Relaxed structures from a DFT study of CH on Te's site in free-standing monolayer 2H-MoTe2

They can include metastable forms and reference structures, such as a clean host or a free molecule. Learned potentials proposed many of the starting structures, and made any amorphous part.

A slab (CHMo36Te71, charge +1), relaxed in HSE06:
109
Lattice="21.0747 0 0 -10.5374 18.2512 0 0 0 20" pbc="T T F"
Te -0.021 2.016 7.954
Te 17.554 2.032 8.128
Te 8.781 17.229 8.128
Te 3.509 2.03 8.202
Te 1.756 5.065 8.203
Te 5.278 5.075 8.234
Te 15.794 5.072 8.248
Te -0.002 8.124 8.233
Te 10.534 14.184 8.247
Te -5.258 17.229 8.232
Te 7.018 2.03 8.274
Te 10.539 2.034 8.281
Te 14.049 2.045 8.26
Te -1.76 5.044 8.254
Te 8.781 5.071 8.279
Te 12.283 5.078 8.271
Te -3.515 8.111 8.261
Te 3.51 8.105 8.273
Te 7.026 8.111 8.28
Te 10.537 8.112 8.284
Te 14.049 8.111 8.291
Te 8.783 11.141 8.271
Te -5.271 11.152 8.28
Te -1.757 11.15 8.283
Te 1.759 11.156 8.27
Te 5.274 11.152 8.281
Te 12.293 11.153 8.291
Te -7.027 14.193 8.26
Te -3.516 14.196 8.283
Te 0.005 14.198 8.277
Te 3.514 14.192 8.26
Te 7.04 14.187 8.26
Te -8.805 17.247 8.253
Te -1.753 17.238 8.27
Te 1.754 17.24 8.26
Te 5.285 17.247 8.271
Mo 20.938 0.161 9.914
Mo 19.389 2.842 9.914
Mo 1.588 2.942 9.924
Mo 3.53 0.025 10.003
Mo 14.047 0.023 10.04
Mo 17.697 0.079 9.969
Mo 15.888 3.02 10.018
Mo 5.222 3.067 10.024
Mo 3.511 6.031 10.024
Mo 0.03 6.085 10.003
Mo 17.544 6.066 10.031
Mo 1.738 9.117 10.05
Mo 5.287 15.196 10.04
Mo 12.269 15.203 10.03
Mo 8.804 15.292 10.018
Mo -3.529 18.24 10.049
Mo 10.543 -0.001 10.061
Mo 8.775 3.045 10.063
Mo 12.307 3.06 10.062
Mo 7.011 6.075 10.059
Mo 10.536 6.085 10.073
Mo 14.048 6.061 10.062
Mo -5.256 9.122 10.069
Mo -1.75 9.096 10.052
Mo 5.267 9.119 10.063
Mo 8.781 9.124 10.073
Mo 12.288 9.123 10.076
Mo -7.022 12.18 10.068
Mo -3.519 12.163 10.068
Mo 0.007 12.167 10.063
Mo 3.514 12.173 10.061
Mo 7.048 12.171 10.062
Mo 10.517 12.177 10.062
Mo -5.292 15.23 10.052
Mo -1.753 15.216 10.063
Mo 1.774 15.219 10.057
C 0.024 2.04 10.956
Te -1.704 4.934 11.723
Te -8.872 17.351 11.723
Te 3.392 2.045 11.777
Te 6.977 2.033 11.821
Te 10.541 2.031 11.845
Te 14.096 2.04 11.825
Te 17.688 2.032 11.823
Te 1.711 4.956 11.776
Te 15.829 5.043 11.831
Te 5.243 5.055 11.843
Te -3.496 8.075 11.844
Te 0.001 8.072 11.837
Te 3.493 8.067 11.822
Te -1.752 11.136 11.841
Te 1.76 11.142 11.846
Te 5.273 11.155 11.845
Te -7.049 14.228 11.844
Te -3.526 14.207 11.841
Te 0.01 14.201 11.846
Te 3.53 14.207 11.845
Te 7.059 14.23 11.825
Te 10.526 14.229 11.831
Te -1.764 17.246 11.846
Te 1.775 17.247 11.845
Te -5.302 17.258 11.837
Te 5.345 17.282 11.762
Te 8.848 17.345 11.823
Te 8.768 5.066 11.855
Te 12.295 5.069 11.864
Te 7.015 8.102 11.854
Te 10.535 8.11 11.867
Te 14.058 8.101 11.851
Te -5.269 11.153 11.86
Te 8.781 11.155 11.864
Te 12.288 11.166 11.851
H -0.002 2.026 12.046

A slab (CHMo36Te71, net moment 1 μB), relaxed in HSE06:
109
Lattice="21.0747 0 0 -10.5374 18.2512 0 0 0 20" pbc="T T F"
Te 0.006 2.044 7.956
Te 3.508 2.034 8.237
Te 17.579 2.034 8.238
Te -1.752 5.078 8.176
Te 1.763 5.078 8.178
Te 10.543 14.192 8.248
Te -8.778 17.243 8.213
Te -5.251 17.233 8.241
Te 5.262 17.233 8.241
Te 8.79 17.244 8.215
Te 7.03 2.032 8.271
Te 10.543 2.033 8.289
Te 14.056 2.031 8.272
Te 5.278 5.077 8.256
Te 8.786 5.072 8.296
Te 12.3 5.072 8.296
Te 15.807 5.076 8.256
Te -3.514 8.11 8.273
Te 0.005 8.116 8.258
Te 3.524 8.111 8.272
Te 7.035 8.118 8.286
Te 10.543 8.114 8.295
Te 14.05 8.118 8.286
Te -5.266 11.154 8.289
Te -1.754 11.159 8.277
Te 1.764 11.159 8.278
Te 5.277 11.155 8.289
Te 8.786 11.156 8.292
Te 12.298 11.156 8.292
Te -7.025 14.203 8.282
Te -3.506 14.196 8.282
Te 0.005 14.196 8.284
Te 3.516 14.196 8.282
Te 7.035 14.203 8.282
Te -1.751 17.241 8.288
Te 1.761 17.241 8.288
Mo 0.007 0.189 9.927
Mo -1.578 3.018 9.92
Mo 1.59 3.016 9.92
Mo 5.256 3.056 10.035
Mo 15.83 3.056 10.036
Mo -3.474 6.044 10.029
Mo 0.004 6.025 9.991
Mo 3.485 6.046 10.029
Mo 8.825 15.238 10.034
Mo 12.261 15.238 10.034
Mo -7.026 18.236 10.007
Mo 7.035 18.236 10.008
Mo 7.007 0.006 10.058
Mo 10.543 0.008 10.074
Mo 14.078 0.005 10.059
Mo 8.778 3.038 10.075
Mo 12.308 3.037 10.075
Mo 7.014 6.09 10.069
Mo 10.543 6.089 10.083
Mo 14.071 6.089 10.069
Mo -5.264 9.117 10.072
Mo -1.754 9.12 10.053
Mo 1.765 9.12 10.053
Mo 5.275 9.118 10.072
Mo 8.787 9.128 10.082
Mo 12.298 9.128 10.082
Mo -7.022 12.176 10.073
Mo -3.508 12.168 10.071
Mo 0.005 12.163 10.069
Mo 3.518 12.168 10.071
Mo 7.032 12.176 10.073
Mo 10.543 12.188 10.069
Mo -5.264 15.231 10.058
Mo -1.752 15.208 10.071
Mo 1.762 15.208 10.071
Mo 5.274 15.231 10.058
C 0.006 2.022 10.954
Te 3.382 2.043 11.748
Te 17.704 2.043 11.748
Te 6.988 2.033 11.845
Te 14.098 2.033 11.845
Te -1.692 4.962 11.795
Te 1.703 4.962 11.793
Te 5.239 5.059 11.838
Te 15.846 5.058 11.838
Te -3.49 8.072 11.834
Te 0.005 8.054 11.805
Te 3.5 8.072 11.835
Te -7.047 14.238 11.832
Te 7.057 14.238 11.832
Te 10.543 14.231 11.849
Te -1.766 17.246 11.849
Te 1.776 17.246 11.849
Te -8.849 17.342 11.777
Te -5.299 17.259 11.84
Te 5.309 17.259 11.841
Te 8.861 17.343 11.776
Te 10.543 2.032 11.863
Te 8.773 5.069 11.858
Te 12.313 5.069 11.859
Te 7.024 8.11 11.866
Te 10.543 8.115 11.872
Te 14.062 8.11 11.865
Te -1.75 11.14 11.852
Te 1.76 11.14 11.852
Te -5.264 11.154 11.857
Te 5.274 11.154 11.857
Te 8.789 11.169 11.861
Te 12.297 11.169 11.861
Te -3.519 14.204 11.853
Te 0.005 14.193 11.857
Te 3.529 14.204 11.853
H 0.004 2.035 12.044

A slab (CHMo36Te71, charge +1), relaxed in rev-vdW-DF2:
109
Lattice="21.2289 0 0 -10.6145 18.3848 0 0 0 20" pbc="T T F"
Te 0.013 2.05 8.025
Te 7.079 2.041 8.34
Te 10.613 2.047 8.341
Te 14.146 2.043 8.325
Te 17.68 2.037 8.265
Te 3.534 2.051 8.332
Te -1.769 5.124 8.292
Te 1.774 5.1 8.333
Te 5.305 5.106 8.329
Te 8.843 5.11 8.347
Te 12.382 5.111 8.34
Te 15.92 5.115 8.317
Te -3.542 8.18 8.334
Te -0.002 8.187 8.315
Te 3.538 8.175 8.339
Te 7.078 8.168 8.348
Te 10.615 8.171 8.344
Te 14.151 8.173 8.343
Te -5.312 11.233 8.345
Te -1.774 11.237 8.341
Te 1.768 11.235 8.343
Te 5.31 11.232 8.34
Te 8.848 11.232 8.339
Te 12.385 11.233 8.343
Te -7.07 14.291 8.333
Te -3.539 14.294 8.342
Te -0.004 14.297 8.338
Te 3.532 14.293 8.333
Te 7.073 14.293 8.325
Te 10.62 14.294 8.317
Te -8.83 17.355 8.292
Te -5.295 17.354 8.315
Te -1.77 17.362 8.343
Te 1.76 17.362 8.333
Te 5.287 17.352 8.293
Te 8.834 17.356 8.264
Mo -0.019 0.129 10.021
Mo -1.666 2.982 10.022
Mo 10.614 0.005 10.15
Mo 1.627 2.982 10.102
Mo 5.309 3.073 10.147
Mo 12.39 3.067 10.147
Mo 15.944 3.064 10.111
Mo -3.527 6.115 10.123
Mo -0.008 6.133 10.112
Mo 3.547 6.126 10.147
Mo 14.161 6.125 10.146
Mo -1.765 9.184 10.145
Mo 1.761 9.181 10.148
Mo 3.542 12.254 10.15
Mo 7.082 12.26 10.146
Mo 10.615 12.265 10.146
Mo -8.85 15.337 10.123
Mo -5.313 15.328 10.145
Mo 1.767 15.319 10.146
Mo 5.309 15.33 10.13
Mo 8.857 15.34 10.111
Mo -7.076 18.376 10.112
Mo -3.552 18.383 10.148
Mo 3.547 18.382 10.13
Mo 7.072 18.382 10.08
Mo 8.842 3.066 10.155
Mo 7.063 6.12 10.158
Mo 10.615 6.13 10.156
Mo 5.305 9.189 10.154
Mo 8.848 9.193 10.156
Mo 12.383 9.191 10.157
Mo 15.922 9.187 10.155
Mo -3.544 12.253 10.155
Mo -0.004 12.256 10.152
Mo 14.148 12.261 10.155
Mo -1.771 15.319 10.152
C -0.104 1.982 10.853
H 0.635 2.411 11.672
Te 3.497 2.03 11.897
Te 14.182 2.041 11.938
Te 17.773 2.033 11.877
Te -1.735 5.016 11.887
Te 1.738 5.078 11.896
Te 15.942 5.09 11.942
Te 7.09 14.326 11.937
Te 10.61 14.325 11.942
Te -8.907 17.439 11.886
Te 5.329 17.376 11.932
Te 8.878 17.439 11.877
Te 7.074 2.037 11.962
Te 10.622 2.045 11.961
Te 5.297 5.101 11.975
Te 8.845 5.107 11.966
Te 12.393 5.104 11.961
Te -3.529 8.148 11.953
Te -0.006 8.153 11.958
Te 3.532 8.173 11.962
Te 7.076 8.171 11.965
Te 10.615 8.171 11.97
Te 14.156 8.164 11.965
Te -5.312 11.232 11.966
Te -1.772 11.228 11.96
Te 1.768 11.231 11.957
Te 5.313 11.241 11.961
Te 8.848 11.245 11.962
Te 12.379 11.241 11.964
Te -7.092 14.319 11.954
Te -3.546 14.301 11.96
Te 0.001 14.3 11.962
Te 3.547 14.306 11.951
Te -5.326 17.367 11.957
Te -1.773 17.365 11.958
Te 1.78 17.368 11.951

A slab (CHMo81Te161, charge +1), relaxed in r2SCAN+rVV10:
244
Lattice="31.8562 0 0 -15.9281 27.5883 0 0 0 20" pbc="T T F"
Te 0.015 2.052 8.013
Te 24.766 2.045 8.328
Te 28.305 2.04 8.261
Te 3.539 2.052 8.337
Te -1.768 5.13 8.292
Te 1.777 5.105 8.338
Te 5.31 5.109 8.344
Te 26.544 5.12 8.325
Te -0.001 8.197 8.33
Te 8.84 23.491 8.345
Te 12.384 23.491 8.328
Te 15.936 23.493 8.325
Te -14.139 26.557 8.292
Te -10.599 26.554 8.33
Te 7.066 26.564 8.346
Te 10.596 26.553 8.294
Te 14.149 26.558 8.26
Te 7.088 2.04 8.358
Te 10.622 2.047 8.38
Te 14.158 2.046 8.388
Te 17.695 2.047 8.382
Te 21.231 2.048 8.362
Te 8.851 5.113 8.378
Te 12.391 5.113 8.387
Te 15.928 5.113 8.389
Te 19.464 5.114 8.38
Te 23.002 5.117 8.359
Te -3.544 8.189 8.351
Te 3.541 8.184 8.357
Te 7.084 8.174 8.379
Te 10.623 8.177 8.387
Te 14.161 8.177 8.394
Te 17.697 8.178 8.393
Te 21.234 8.18 8.383
Te 24.772 8.182 8.368
Te -5.316 11.243 8.383
Te -1.775 11.249 8.372
Te 1.77 11.247 8.376
Te 5.313 11.241 8.38
Te 8.854 11.24 8.387
Te 12.392 11.24 8.394
Te 15.93 11.241 8.397
Te 19.467 11.242 8.396
Te 23.003 11.243 8.39
Te -7.083 14.305 8.396
Te -3.544 14.308 8.391
Te -0.003 14.308 8.385
Te 3.54 14.305 8.386
Te 7.081 14.303 8.388
Te 10.622 14.303 8.389
Te 14.161 14.302 8.393
Te 17.699 14.303 8.396
Te 21.236 14.304 8.398
Te -8.85 17.367 8.396
Te -5.312 17.369 8.396
Te -1.774 17.37 8.394
Te 1.767 17.369 8.39
Te 5.308 17.367 8.385
Te 8.85 17.366 8.382
Te 12.392 17.365 8.38
Te 15.931 17.365 8.383
Te 19.469 17.365 8.39
Te -10.617 20.429 8.381
Te -7.079 20.431 8.391
Te -3.542 20.433 8.394
Te -0.004 20.433 8.391
Te 3.535 20.432 8.383
Te 7.075 20.429 8.372
Te 10.619 20.428 8.362
Te 14.162 20.428 8.359
Te 17.702 20.428 8.368
Te -12.378 23.49 8.35
Te -8.843 23.492 8.373
Te -5.307 23.497 8.386
Te -1.773 23.499 8.39
Te 1.764 23.499 8.383
Te 5.301 23.496 8.366
Te -7.073 26.564 8.375
Te -3.539 26.566 8.386
Te -0.004 26.567 8.385
Te 3.532 26.567 8.372
Mo -0.017 0.135 9.998
Mo -1.66 2.982 9.999
Mo 24.79 -0.001 10.118
Mo 28.315 -0.001 10.058
Mo 1.62 2.978 10.084
Mo 5.31 3.073 10.143
Mo 23.02 3.066 10.144
Mo 26.569 3.062 10.095
Mo -3.524 6.115 10.114
Mo -0.009 6.135 10.101
Mo 3.547 6.129 10.143
Mo 24.79 6.124 10.146
Mo -1.765 9.186 10.149
Mo 12.395 21.467 10.144
Mo 15.928 21.472 10.146
Mo -14.163 24.544 10.113
Mo -10.626 24.532 10.148
Mo 7.083 24.525 10.145
Mo 10.624 24.535 10.118
Mo 14.167 24.544 10.095
Mo -12.389 27.58 10.101
Mo 7.063 0 10.153
Mo 10.613 0.005 10.175
Mo 14.156 0.002 10.181
Mo 17.699 0.002 10.174
Mo 21.242 0.003 10.154
Mo 8.838 3.066 10.167
Mo 12.384 3.069 10.18
Mo 15.929 3.068 10.181
Mo 19.473 3.068 10.17
Mo 7.06 6.119 10.165
Mo 10.615 6.132 10.179
Mo 14.158 6.132 10.186
Mo 17.7 6.132 10.183
Mo 21.243 6.13 10.17
Mo -5.305 9.186 10.163
Mo 1.762 9.181 10.153
Mo 5.304 9.187 10.167
Mo 8.848 9.193 10.179
Mo 12.387 9.195 10.188
Mo 15.929 9.197 10.191
Mo 19.47 9.195 10.187
Mo 23.011 9.192 10.177
Mo -3.543 12.254 10.178
Mo -0.003 12.256 10.172
Mo 3.541 12.255 10.175
Mo 7.08 12.256 10.18
Mo 10.62 12.26 10.186
Mo 14.16 12.262 10.191
Mo 17.698 12.262 10.193
Mo 21.238 12.26 10.191
Mo 24.777 12.256 10.185
Mo -5.311 15.324 10.19
Mo -1.771 15.322 10.186
Mo 1.769 15.321 10.182
Mo 5.31 15.323 10.181
Mo 8.852 15.326 10.181
Mo 12.391 15.328 10.183
Mo 15.928 15.329 10.187
Mo 19.466 15.328 10.191
Mo 23.005 15.325 10.192
Mo -7.083 18.392 10.19
Mo -3.543 18.39 10.19
Mo -0.001 18.39 10.187
Mo 3.541 18.39 10.181
Mo 7.082 18.392 10.174
Mo 10.623 18.396 10.17
Mo 14.161 18.398 10.17
Mo 17.696 18.397 10.176
Mo 21.233 18.395 10.185
Mo -12.395 21.467 10.163
Mo -8.854 21.46 10.176
Mo -5.314 21.459 10.186
Mo -1.772 21.457 10.187
Mo 1.769 21.457 10.18
Mo 5.312 21.459 10.168
Mo 8.854 21.46 10.154
Mo -7.085 24.523 10.172
Mo -3.545 24.525 10.182
Mo -0.001 24.525 10.181
Mo 3.542 24.525 10.168
C -0.101 1.985 10.826
H 0.627 2.407 11.643
Te 28.404 2.033 11.839
Te 14.193 26.647 11.839
Te 3.489 2.031 11.867
Te 21.258 2.044 11.95
Te 24.814 2.04 11.912
Te -1.732 5.008 11.857
Te 1.733 5.072 11.866
Te 23.026 5.1 11.948
Te 26.575 5.084 11.916
Te -3.526 8.14 11.937
Te -0.007 8.147 11.94
Te 10.629 20.453 11.95
Te 14.16 20.457 11.948
Te -12.412 23.53 11.937
Te 8.866 23.517 11.932
Te 12.404 23.535 11.912
Te 15.92 23.538 11.916
Te -14.226 26.649 11.856
Te -10.646 26.574 11.94
Te 7.101 26.574 11.932
Te 10.648 26.583 11.9
Te 7.066 2.037 11.95
Te 10.609 2.047 11.969
Te 14.157 2.046 11.975
Te 17.707 2.045 11.969
Te 5.289 5.097 11.958
Te 8.837 5.107 11.963
Te 12.385 5.11 11.977
Te 15.931 5.109 11.978
Te 19.478 5.106 11.969
Te 3.527 8.166 11.951
Te 7.071 8.165 11.963
Te 10.615 8.172 11.979
Te 14.158 8.174 11.983
Te 17.701 8.172 11.982
Te 21.245 8.166 11.973
Te 24.788 8.156 11.957
Te -5.307 11.221 11.972
Te -1.77 11.22 11.96
Te 1.766 11.223 11.958
Te 5.307 11.229 11.969
Te 8.848 11.236 11.977
Te 12.388 11.24 11.983
Te 15.928 11.24 11.987
Te 19.469 11.236 11.985
Te 23.01 11.23 11.98
Te -7.08 14.299 11.984
Te -3.54 14.295 11.979
Te 0 14.295 11.975
Te 3.54 14.298 11.974
Te 7.081 14.303 11.975
Te 10.62 14.308 11.978
Te 14.158 14.309 11.982
Te 17.696 14.308 11.985
Te 21.235 14.304 11.987
Te -8.855 17.373 11.984
Te -5.312 17.369 11.985
Te -1.77 17.367 11.982
Te 1.772 17.367 11.977
Te 5.314 17.371 11.973
Te 8.854 17.377 11.969
Te 12.391 17.381 11.969
Te 15.925 17.381 11.973
Te 19.461 17.377 11.98
Te -10.631 20.448 11.969
Te -7.088 20.441 11.979
Te -3.543 20.437 11.982
Te 0.002 20.437 11.979
Te 3.546 20.439 11.97
Te 7.089 20.444 11.959
Te 17.687 20.454 11.957
Te -8.866 23.511 11.959
Te -5.318 23.506 11.975
Te -1.771 23.505 11.977
Te 1.776 23.505 11.97
Te 5.322 23.508 11.955
Te -7.095 26.571 11.959
Te -3.546 26.571 11.974
Te 0.003 26.57 11.973
Te 3.552 26.571 11.959

A slab (CHMo36Te71, net moment 1 μB), relaxed in rev-vdW-DF2:
109
Lattice="21.2289 0 0 -10.6145 18.3848 0 0 0 20" pbc="T T F"
Te -0.001 2.042 7.929
Te 3.537 2.045 8.2
Te 17.691 2.042 8.186
Te -1.764 5.099 8.208
Te 1.77 5.105 8.199
Te 5.313 5.11 8.239
Te 15.921 5.107 8.247
Te 0.001 8.184 8.23
Te 10.615 14.299 8.247
Te -8.848 17.372 8.207
Te -5.295 17.358 8.23
Te 5.299 17.359 8.236
Te 8.844 17.364 8.186
Te 7.073 2.044 8.267
Te 10.615 2.045 8.279
Te 14.153 2.044 8.26
Te 8.846 5.107 8.28
Te 12.381 5.108 8.278
Te -3.537 8.169 8.259
Te 3.537 8.167 8.267
Te 7.076 8.172 8.28
Te 10.616 8.172 8.286
Te 14.154 8.171 8.282
Te -5.308 11.235 8.28
Te -1.77 11.235 8.272
Te 1.77 11.238 8.268
Te 5.31 11.235 8.279
Te 8.845 11.233 8.278
Te 12.384 11.237 8.282
Te -7.077 14.301 8.259
Te -3.538 14.298 8.272
Te 0.001 14.3 8.272
Te 3.536 14.295 8.267
Te 7.077 14.299 8.26
Te -1.766 17.362 8.268
Te 1.764 17.363 8.267
Mo -0.02 0.176 9.926
Mo -1.628 2.957 9.927
Mo 1.616 2.976 9.929
Mo 3.541 0.008 10.013
Mo 17.712 0.013 10.005
Mo 5.27 3.077 10.045
Mo 15.96 3.057 10.042
Mo -3.522 6.104 10.044
Mo 0.009 6.125 10.013
Mo 3.531 6.089 10.045
Mo -8.858 15.347 10.044
Mo 8.859 15.358 10.042
Mo 10.613 -0.001 10.083
Mo 14.161 -0.001 10.065
Mo 8.839 3.062 10.085
Mo 12.395 3.065 10.084
Mo 7.064 6.121 10.081
Mo 10.614 6.128 10.094
Mo 14.161 6.117 10.081
Mo -5.298 9.185 10.085
Mo -1.761 9.176 10.067
Mo 1.757 9.186 10.068
Mo 5.302 9.188 10.085
Mo 8.845 9.193 10.094
Mo 12.387 9.194 10.094
Mo -7.078 12.269 10.085
Mo -3.537 12.257 10.084
Mo 0.001 12.256 10.081
Mo 3.537 12.256 10.083
Mo 7.083 12.266 10.084
Mo 10.609 12.27 10.081
Mo -5.317 15.336 10.068
Mo -1.769 15.321 10.081
Mo 1.774 15.323 10.08
Mo 5.31 15.329 10.065
Mo -3.549 18.377 10.068
C 0.007 2.046 10.97
Te 17.824 2.05 11.807
Te 3.407 2.055 11.802
Te -1.705 4.98 11.791
Te 1.714 4.987 11.802
Te -8.923 17.482 11.792
Te 8.918 17.476 11.806
Te 7.029 2.045 11.868
Te 10.616 2.043 11.892
Te 14.198 2.043 11.872
Te 5.277 5.089 11.879
Te 8.834 5.102 11.897
Te 12.394 5.102 11.898
Te 15.958 5.084 11.868
Te -3.516 8.131 11.876
Te 0.001 8.126 11.867
Te 3.516 8.129 11.868
Te 7.066 8.164 11.897
Te 10.616 8.172 11.905
Te 14.164 8.161 11.896
Te -5.306 11.236 11.893
Te -1.767 11.218 11.885
Te 1.767 11.222 11.888
Te 5.308 11.237 11.892
Te 8.846 11.247 11.899
Te 12.381 11.25 11.895
Te -7.1 14.339 11.877
Te -3.551 14.31 11.885
Te 0.002 14.3 11.89
Te 3.55 14.307 11.887
Te 7.1 14.339 11.872
Te 10.613 14.342 11.868
Te -5.345 17.387 11.867
Te -1.781 17.368 11.888
Te 1.782 17.369 11.886
Te 5.352 17.39 11.852
H 0 2.043 12.071

A slab (CHMo81Te161, net moment 1 μB), relaxed in r2SCAN+rVV10:
244
Lattice="31.8562 0 0 -15.9281 27.5883 0 0 0 20" pbc="T T F"
Te -0.003 2.042 7.942
Te 3.539 2.045 8.222
Te 28.313 2.042 8.202
Te -1.765 5.102 8.235
Te 1.771 5.108 8.222
Te -14.162 26.575 8.235
Te 14.156 26.565 8.203
Te 7.076 2.044 8.308
Te 10.619 2.044 8.339
Te 21.238 2.046 8.342
Te 24.776 2.046 8.297
Te 5.316 5.113 8.271
Te 8.851 5.109 8.332
Te 23.003 5.111 8.326
Te 26.544 5.11 8.281
Te -3.538 8.173 8.296
Te 0.001 8.19 8.264
Te 3.539 8.171 8.308
Te 7.08 8.176 8.332
Te 24.778 8.174 8.335
Te -5.309 11.238 8.342
Te -1.77 11.243 8.33
Te 1.772 11.246 8.324
Te 5.31 11.239 8.339
Te 0 14.309 8.346
Te -10.62 20.437 8.342
Te 7.078 20.433 8.348
Te 10.621 20.435 8.342
Te 14.158 20.432 8.326
Te 17.698 20.436 8.335
Te -12.389 23.503 8.296
Te -8.847 23.499 8.33
Te -5.306 23.499 8.346
Te 5.307 23.5 8.346
Te 8.844 23.496 8.318
Te 12.39 23.499 8.297
Te 15.928 23.498 8.281
Te -10.605 26.559 8.264
Te -7.073 26.565 8.323
Te 3.537 26.567 8.348
Te 7.072 26.565 8.318
Te 10.61 26.561 8.275
Te 14.158 2.044 8.358
Te 17.697 2.045 8.357
Te 12.388 5.109 8.358
Te 15.928 5.11 8.364
Te 19.466 5.11 8.356
Te 10.62 8.175 8.353
Te 14.158 8.175 8.367
Te 17.697 8.175 8.367
Te 21.237 8.175 8.356
Te 8.849 11.239 8.358
Te 12.389 11.24 8.367
Te 15.928 11.24 8.371
Te 19.468 11.24 8.368
Te 23.007 11.24 8.356
Te -7.079 14.303 8.361
Te -3.541 14.307 8.351
Te 3.541 14.306 8.352
Te 7.08 14.304 8.358
Te 10.62 14.305 8.364
Te 14.159 14.304 8.367
Te 17.698 14.305 8.368
Te 21.237 14.305 8.366
Te -8.85 17.371 8.361
Te -5.31 17.37 8.36
Te -1.77 17.371 8.359
Te 1.77 17.372 8.357
Te 5.31 17.37 8.359
Te 8.85 17.369 8.357
Te 12.389 17.369 8.356
Te 15.929 17.37 8.356
Te 19.468 17.37 8.356
Te -7.078 20.434 8.351
Te -3.539 20.435 8.359
Te 0 20.436 8.36
Te 3.539 20.435 8.356
Te -1.768 23.501 8.357
Te 1.768 23.501 8.356
Te -3.538 26.567 8.352
Te 0 26.567 8.358
Mo -0.031 0.179 9.929
Mo -1.632 2.949 9.928
Mo 1.611 2.974 9.932
Mo 3.542 0.013 10.024
Mo 28.352 0.021 10.014
Mo 0.013 6.126 10.024
Mo 10.607 0.003 10.133
Mo 17.703 0.001 10.15
Mo 21.249 -0.002 10.131
Mo 24.789 0.003 10.089
Mo 5.264 3.081 10.06
Mo 8.834 3.062 10.119
Mo 12.38 3.062 10.147
Mo 19.474 3.064 10.146
Mo 23.03 3.069 10.117
Mo 26.595 3.055 10.056
Mo -3.523 6.105 10.06
Mo 3.53 6.083 10.06
Mo 7.056 6.117 10.11
Mo 10.608 6.129 10.143
Mo 21.249 6.125 10.143
Mo 24.79 6.113 10.109
Mo -5.29 9.178 10.12
Mo -1.76 9.168 10.094
Mo 1.752 9.181 10.094
Mo 5.299 9.185 10.119
Mo 8.843 9.187 10.143
Mo 23.016 9.191 10.143
Mo 3.537 12.25 10.133
Mo -7.074 12.252 10.148
Mo -3.537 12.253 10.134
Mo 0.003 12.254 10.126
Mo 7.072 12.255 10.147
Mo -1.769 15.321 10.147
Mo 1.768 15.324 10.146
Mo -10.625 18.402 10.148
Mo 7.083 18.396 10.15
Mo 10.621 18.398 10.146
Mo 14.159 18.406 10.143
Mo 17.698 18.402 10.143
Mo -12.394 21.483 10.12
Mo -8.855 21.463 10.134
Mo -5.314 21.462 10.147
Mo 5.314 21.459 10.144
Mo 8.852 21.469 10.131
Mo 12.404 21.476 10.117
Mo 15.919 21.478 10.109
Mo -10.638 24.546 10.094
Mo -7.084 24.529 10.126
Mo -3.543 24.523 10.146
Mo 3.543 24.526 10.144
Mo 7.092 24.53 10.122
Mo 10.628 24.531 10.089
Mo -14.173 24.55 10.06
Mo 14.173 24.57 10.056
Mo -8.87 27.581 10.094
Mo 14.156 0.001 10.15
Mo 15.928 3.064 10.155
Mo 14.156 6.128 10.158
Mo 17.702 6.13 10.158
Mo 12.383 9.193 10.158
Mo 15.928 9.195 10.164
Mo 19.471 9.192 10.159
Mo 10.616 12.26 10.158
Mo 14.157 12.262 10.164
Mo 17.699 12.262 10.164
Mo 21.242 12.259 10.159
Mo -8.848 15.327 10.157
Mo -5.307 15.324 10.152
Mo 5.309 15.324 10.15
Mo 8.848 15.327 10.155
Mo 12.39 15.331 10.158
Mo 15.927 15.332 10.159
Mo 19.468 15.332 10.159
Mo -7.08 18.396 10.152
Mo -3.54 18.392 10.153
Mo 0.001 18.391 10.153
Mo 3.541 18.392 10.152
Mo -1.77 21.459 10.153
Mo 1.773 21.459 10.152
Mo 0 24.524 10.152
C 0.006 2.047 10.965
Te 3.398 2.057 11.798
Te 28.458 2.051 11.805
Te -1.702 4.973 11.781
Te 1.71 4.98 11.798
Te -14.241 26.693 11.781
Te 14.235 26.686 11.805
Te 7.014 2.047 11.876
Te 10.591 2.044 11.929
Te 14.15 2.043 11.945
Te 17.706 2.044 11.944
Te 21.267 2.044 11.922
Te 24.84 2.046 11.88
Te 5.266 5.084 11.886
Te 8.818 5.099 11.917
Te 12.373 5.104 11.942
Te 19.482 5.104 11.943
Te 23.036 5.099 11.922
Te 26.594 5.078 11.871
Te -3.508 8.118 11.889
Te 0.001 8.114 11.875
Te 3.51 8.116 11.876
Te 24.802 8.15 11.915
Te 7.055 8.152 11.917
Te 10.604 8.166 11.944
Te 21.253 8.165 11.942
Te -5.294 11.213 11.928
Te -1.762 11.202 11.907
Te 1.764 11.206 11.912
Te 5.296 11.215 11.929
Te 8.838 11.229 11.942
Te 23.018 11.229 11.945
Te -7.074 14.296 11.945
Te -3.535 14.29 11.939
Te 0.001 14.287 11.935
Te 3.536 14.289 11.936
Te 7.075 14.298 11.945
Te -8.854 17.379 11.945
Te -5.311 17.369 11.946
Te -1.77 17.364 11.944
Te 1.771 17.365 11.945
Te 5.313 17.37 11.944
Te 8.853 17.378 11.944
Te 12.392 17.385 11.943
Te 15.928 17.388 11.942
Te 19.464 17.385 11.945
Te -7.09 20.447 11.939
Te -3.545 20.439 11.944
Te 0.001 20.437 11.947
Te 3.546 20.439 11.944
Te 7.091 20.447 11.936
Te -10.635 20.462 11.928
Te 10.634 20.462 11.922
Te 14.164 20.466 11.922
Te 17.689 20.47 11.915
Te -8.878 23.527 11.907
Te -5.325 23.511 11.934
Te -1.774 23.505 11.945
Te 1.776 23.505 11.944
Te 5.328 23.512 11.928
Te 8.875 23.524 11.911
Te -12.422 23.557 11.889
Te 12.422 23.554 11.88
Te 15.925 23.558 11.872
Te -10.67 26.597 11.875
Te -7.111 26.578 11.912
Te -3.555 26.571 11.935
Te 0.001 26.569 11.944
Te 3.556 26.571 11.936
Te 7.112 26.578 11.911
Te 10.678 26.601 11.851
Te 15.928 5.106 11.951
Te 14.153 8.17 11.954
Te 17.702 8.171 11.955
Te 12.382 11.237 11.954
Te 15.928 11.24 11.958
Te 19.473 11.237 11.954
Te 10.616 14.307 11.95
Te 14.157 14.311 11.955
Te 17.698 14.312 11.954
Te 21.24 14.306 11.952
H -0.001 2.042 12.058
